Relaxed structures from a DFT study of cleavage through a sheet of interstitial C in the (0001) plane of Ru (P63/mmc); 3.95 C per nm² or 1 per 4 primitive cells of the plane, neutral cell, cut between atomic planes 2.13 Å apart

They can include metastable forms, forms that only their symmetry keeps from distorting, and reference structures, such as a clean host or a free molecule. Many lattices were held, and may come from another functional. Learned potentials proposed many of the starting structures, and made any amorphous part.

A slab (1 C and 32 Ru atoms), relaxed in r2SCAN with the first 8 atoms held:
33
Lattice="5.4084 0 0 2.7042 4.6838 0 0 0 27.4" pbc="T T F"
Ru 1.353 0.78 12.641
Ru 4.057 0.78 12.641
Ru 2.705 3.122 12.641
Ru 5.409 3.122 12.641
Ru 2.705 1.561 14.771
Ru 5.409 1.561 14.771
Ru 4.057 3.903 14.771
Ru 6.761 3.903 14.771
Ru 2.705 1.561 6.331
Ru 5.409 1.566 6.338
Ru 4.061 3.9 6.338
Ru 6.757 3.9 6.338
Ru 1.353 0.78 8.38
Ru 4.057 0.78 8.38
Ru 2.705 3.122 8.38
Ru 5.409 3.122 8.375
Ru 2.705 1.561 10.507
Ru 5.409 1.562 10.514
Ru 4.058 3.903 10.514
Ru 6.761 3.903 10.514
Ru 1.345 0.776 16.891
Ru 4.065 0.776 16.891
Ru 2.705 3.131 16.891
Ru 5.409 3.122 16.883
Ru 2.705 1.561 18.948
Ru 5.409 1.566 19.034
Ru 4.061 3.9 19.034
Ru 6.757 3.9 19.034
Ru 5.409 3.122 21.073
Ru 1.406 0.811 21.161
Ru 4.004 0.811 21.161
Ru 2.705 3.061 21.161
C 0.001 0 22.204

A slab (1 C and 32 Ru atoms), relaxed in r2SCAN with the first 8 atoms held:
33
Lattice="5.4084 0 0 2.7042 4.6838 0 0 0 27.4" pbc="T T F"
Ru 1.353 0.78 12.641
Ru 4.057 0.78 12.641
Ru 2.705 3.122 12.641
Ru 5.409 3.122 12.641
Ru 2.705 1.561 14.771
Ru 5.409 1.561 14.771
Ru 4.057 3.903 14.771
Ru 6.761 3.903 14.771
Ru 2.702 1.563 6.336
Ru 5.405 1.565 6.334
Ru 4.057 3.903 6.333
Ru 6.756 3.905 6.334
Ru 1.347 0.78 8.38
Ru 4.058 0.78 8.379
Ru 2.703 3.128 8.38
Ru 5.407 3.124 8.361
Ru 2.703 1.562 10.499
Ru 5.408 1.568 10.517
Ru 4.06 3.901 10.517
Ru 6.755 3.901 10.517
Ru 5.41 3.122 16.833
Ru 1.347 0.776 16.902
Ru 4.066 0.775 16.902
Ru 2.706 3.13 16.902
Ru 2.707 1.56 18.994
Ru 5.411 1.563 19.049
Ru 4.063 3.899 19.049
Ru 6.761 3.9 19.049
Ru 1.288 0.74 21.147
Ru 4.128 0.739 21.148
Ru 5.412 3.121 21.061
Ru 2.708 3.199 21.147
C 2.708 1.559 22.151

A periodic cell of the crystal with a sheet of the guest (Ru32C), relaxed in r2SCAN:
{"group": "P-3m1", "cell": {"a": 5.408, "c": 17.191}, "sites": [["C", "1a", 0, 0, 0], ["Ru", "2d", "1/3", "2/3", 0.1941], ["Ru", "2d", "1/3", "2/3", 0.4382], ["Ru", "2d", "1/3", "2/3", 0.6852], ["Ru", "2d", "1/3", "2/3", 0.9333], ["Ru", "6i", 0.1663, 0.3327, 0.3144], ["Ru", "6i", 0.1666, 0.3331, 0.5619], ["Ru", "6i", 0.1678, 0.3357, 0.8089], ["Ru", "6i", 0.1761, 0.3523, 0.0667]]}
